Relaxed structures from a DFT study of these cases:
- solid Al(C14H28NSi3)(Et)2 (C14H28NSi3 has SMILES C[Si](C)(C)[C-]([Si](C)(C)C)[Si](C)(C)c1ccccn1); molecular crystal, 2 formula units per primitive cell
- gaseous Al(C14H28NSi3)(Et)2 (C14H28NSi3 has SMILES C[Si](C)(C)[C-]([Si](C)(C)C)[Si](C)(C)c1ccccn1); 2 formula units per primitive cell

They can include metastable forms, forms that only their symmetry keeps from distorting, and reference structures, such as a clean host or a free molecule. Many lattices were held, and may come from another functional.

The crystal (AlSi3C18H38N), relaxed in rev-vdW-DF2 with the lattice free:
{"group": "P-1", "cell": {"a": 8.647, "b": 8.884, "c": 17.112, "alpha": 80.99, "beta": 75.64, "gamma": 62.64}, "sites": [["Al", "2i", 0.478, 0.8324, 0.1928], ["C", "2i", 0.003, 0.0617, 0.7006], ["C", "2i", 0.1082, 0.5929, 0.3878], ["C", "2i", 0.1962, 0.5465, 0.6854], ["C", "2i", 0.2033, 0.6208, 0.2039], ["C", "2i", 0.2094, 0.1038, 0.8948], ["C", "2i", 0.2145, 0.684, 0.9465], ["C", "2i", 0.2367, 0.1882, 0.1434], ["C", "2i", 0.2444, 0.7949, 0.4845], ["C", "2i", 0.2587, 0.0801, 0.3652], ["C", "2i", 0.2592, 0.6822, 0.8624], ["C", "2i", 0.263, 0.5302, 0.9918], ["C", "2i", 0.3054, 0.0011, 0.1259], ["C", "2i", 0.3229, 0.1079, 0.8105], ["C", "2i", 0.3522, 0.5277, 0.8243], ["C", "2i", 0.3554, 0.3803, 0.9514], ["C", "2i", 0.403, 0.7207, 0.2999], ["C", "2i", 0.4072, 0.1945, 0.587], ["C", "2i", 0.47, 0.6805, 0.6624], ["H", "2i", 0.0228, 0.3235, 0.5777], ["H", "2i", 0.0317, 0.027, 0.2546], ["H", "2i", 0.0473, 0.008, 0.6407], ["H", "2i", 0.0742, 0.6236, 0.2042], ["H", "2i", 0.0933, 0.49, 0.3666], ["H", "2i", 0.0977, 0.6706, 0.7094], ["H", "2i", 0.0989, 0.0736, 0.8939], ["H", "2i", 0.1065, 0.8281, 0.4816], ["H", "2i", 0.1169, 0.069, 0.715], ["H", "2i", 0.1206, 0.1229, 0.3595], ["H", "2i", 0.1419, 0.8042, 0.9766], ["H", "2i", 0.1476, 0.2276, 0.9228], ["H", "2i", 0.1481, 0.2777, 0.1031], ["H", "2i", 0.1481, 0.4517, 0.7135], ["H", "2i", 0.1609, 0.2162, 0.2057], ["H", "2i", 0.1917, 0.9735, 0.1283], ["H", "2i", 0.1994, 0.5348, 0.4302], ["H", "2i", 0.2004, 0.5559, 0.6201], ["H", "2i", 0.2221, 0.8012, 0.8257], ["H", "2i", 0.2303, 0.5258, 0.0577], ["H", "2i", 0.2355, 0.1989, 0.7702], ["H", "2i", 0.2362, 0.6925, 0.149], ["H", "2i", 0.2398, 0.8675, 0.5325], ["H", "2i", 0.2552, 0.1469, 0.4154], ["H", "2i", 0.2891, 0.0091, 0.9367], ["H", "2i", 0.3043, 0.4874, 0.1994], ["H", "2i", 0.3079, 0.6591, 0.5033], ["H", "2i", 0.3106, 0.1807, 0.6396], ["H", "2i", 0.3276, 0.1227, 0.3096], ["H", "2i", 0.3412, 0.3202, 0.5572], ["H", "2i", 0.3479, 0.2218, 0.1369], ["H", "2i", 0.3526, 0.8026, 0.6769], ["H", "2i", 0.3781, 0.9827, 0.0621], ["H", "2i", 0.3793, 0.9831, 0.7836], ["H", "2i", 0.3967, 0.2566, 0.9841], ["H", "2i", 0.4192, 0.3199, 0.3169], ["H", "2i", 0.4387, 0.0985, 0.5442], ["H", "2i", 0.4937, 0.324, 0.404], ["N", "2i", 0.3989, 0.3792, 0.87], ["Si", "2i", 0.186, 0.7173, 0.2991], ["Si", "2i", 0.3773, 0.8432, 0.3867], ["Si", "2i", 0.4152, 0.5003, 0.7098]]}

A free molecule (1 Al, 18 C, 38 H, 1 N and 3 Si atoms), relaxed in rev-vdW-DF2:
61
pbc="F F F"
H -1.9 -4.075 3.702
H -3.86 -2.595 3.146
H 0.275 -3.682 2.533
H -3.547 -0.786 1.443
H -3.912 -1.531 -2.761
H -4.084 -0.159 -1.651
H -3.703 -1.773 -1.022
H -3.508 3.442 -0.541
H -3.12 2.235 -1.783
H -1.854 3.3 -1.162
H -1.446 -1.701 -2.182
H -1.822 -0.123 -2.854
H -3.362 1.218 0.551
H -2.028 2.198 1.122
H 2.646 -3.065 1.652
H 2.464 -1.513 2.51
H 3.509 -1.624 1.076
H 1.059 -3.917 -0.444
H 2.155 -2.957 -1.459
H 0.395 -2.853 -1.71
H 0.546 1.654 3.63
H 0.446 -0.068 3.212
H -0.847 1.046 2.707
H 3.242 0.547 2.566
H 3.255 2.302 2.323
H 3.757 1.222 1.007
H 0.976 3.759 1.757
H 1.596 3.554 0.108
H -0.14 3.325 0.44
H 3.692 1.565 -2.693
H 3.986 0.53 -1.277
H 3.453 2.214 -1.057
H 1.791 -0.054 -4.112
H 0.545 -1.038 -3.314
H 2.273 -1.359 -3.012
H 1.02 2.486 -3.479
H 0.517 3.066 -1.876
H -0.493 1.901 -2.762
C -1.805 -3.279 2.961
C -2.894 -2.462 2.658
C -0.593 -3.059 2.309
C -2.729 -1.457 1.713
C -0.473 -2.029 1.369
N -1.553 -1.247 1.089
C -3.495 -1.071 -1.849
C -2.741 2.717 -0.866
C -1.991 -0.763 -1.967
C -2.407 1.681 0.223
C 2.562 -1.974 1.516
C 1.18 -2.944 -0.948
C 0.242 0.949 2.838
C 3.04 1.338 1.83
C 0.871 3.159 0.837
C 3.328 1.317 -1.682
C 1.528 -0.566 -3.17
C 0.547 2.183 -2.529
C 0.8 0.168 -0.154
Al -1.249 0.149 -0.344
Si 1.109 -1.592 0.37
Si 1.225 1.351 1.266
Si 1.529 0.739 -1.802

A free molecule (1 Al, 18 C, 38 H, 1 N and 3 Si atoms), relaxed in rev-vdW-DF2:
61
pbc="F F F"
H -1.681 -4.012 3.84
H -3.738 -2.699 3.219
H 0.466 -3.516 2.658
H -3.548 -0.95 1.434
H -3.437 -2.308 -0.928
H -3.874 -2.02 -2.618
H -4.159 -0.759 -1.406
H -3.305 1.907 -1.97
H -1.999 2.988 -1.472
H -3.64 3.25 -0.859
H -1.364 -1.77 -2.301
H -2.089 -0.264 -2.826
H -3.546 1.05 0.383
H -2.276 2.119 0.95
H 3.566 -1.381 1.019
H 2.746 -2.752 1.791
H 2.574 -1.114 2.473
H 1.406 -3.761 -0.434
H 2.162 -2.626 -1.575
H 0.391 -2.826 -1.56
H -0.885 0.919 2.76
H 0.449 1.729 3.61
H 0.58 0.006 3.196
H 3.402 0.965 1.845
H 2.892 2.568 2.425
H 3.336 2.344 0.723
H 1.087 3.961 0.545
H -0.474 3.275 0.054
H -0.176 3.665 1.758
H 0.934 -1.198 -3.244
H 1.677 0.142 -4.146
H -0.005 0.27 -3.583
H 2.096 2.742 -3.1
H 2.14 3.185 -1.38
H 0.578 2.955 -2.199
H 4.011 0.592 -2.545
H 3.638 -0.844 -1.574
H 3.989 0.703 -0.77
C -1.639 -3.244 3.065
C -2.783 -2.52 2.725
C -0.443 -2.967 2.404
C -2.687 -1.549 1.736
C -0.393 -1.974 1.421
N -1.526 -1.285 1.105
C -3.445 -1.54 -1.721
C -2.903 2.467 -1.109
C -2.04 -0.962 -1.968
C -2.595 1.529 0.073
C 2.641 -1.684 1.535
C 1.287 -2.78 -0.924
C 0.213 0.98 2.835
C 2.831 1.865 1.576
C 0.289 3.263 0.842
C 0.995 -0.103 -3.314
C 1.609 2.574 -2.125
C 3.488 0.246 -1.637
C 0.706 0.271 -0.177
Al -1.326 0.058 -0.398
Si 1.146 -1.444 0.406
Si 1 1.54 1.202
Si 1.655 0.722 -1.748
